Ag4SrCS (P-6m2)

This crystal was derived from Na4SrCS (P-6m2; itself a randomly generated crystal) by replacing Na by Ag.

Method
The geometry is from PBEsol (VASP, 520 eV cutoff) under symmetry constraints. Single-point runs followed with LAK (VASP). Values from the machine-learned potential SevenNet-l3i5 follow a separate relaxation.

Computing times, on virtual CPUs of a shared server
Method | k-points | One run
PBEsol (VASP) | 9×9×4 | 2.2 min on 1 CPU
LAK (VASP) | 9×9×4 | 6.4 min on 1 CPU
SevenNet-l3i5 | n/a | under 1 s on 1 CPU
One run is the wall time to compute the 7-atom cell from scratch, at fixed geometry with those k-points, plus any analysis of its bands, orbitals and charges, which differs between methods.

A machine-learned potential finds that this structure, once disturbed, distorts and gains at least 290 meV per atom. The density of states is a broadened average over interpolated bands, and can be 20% or more from the value at the Fermi level itself. The formation energy's elemental references include diamond-cubic C and the S8 molecule.

Structure
data_Ag4SrCS
_symmetry_space_group_name_H-M 'P-6m2'
_symmetry_Int_Tables_number 187
_cell_length_a 4.721
_cell_length_b 4.721
_cell_length_c 7.359
_cell_angle_alpha 90
_cell_angle_beta 90
_cell_angle_gamma 120
loop_
_atom_site_label
_atom_site_fract_x
_atom_site_fract_y
_atom_site_fract_z
C1 0.6667 0.3333 0.5
Ag1 0.6667 0.3333 0.2027
Ag2 0.3333 0.6667 0.3189
S1 0.3333 0.6667 0
Sr1 0 0 0.5

Properties
Property | PBEsol | SevenNet-l3i5 | LAK
Formation energy (eV/atom) | 0.498 | 0.414 | n/a
Volume per atom (Å³) | 20.29 | 21.06 | n/a
Density of states at E_F (states/eV per atom) | 0.23 | n/a | 0.14

It has no band gap in PBEsol.

Stability
At 0 K, SevenNet-l3i5 finds it unstable, with imaginary vibration at the zone centre (down to 114i cm⁻¹). In PBEsol it is unstable against its elements.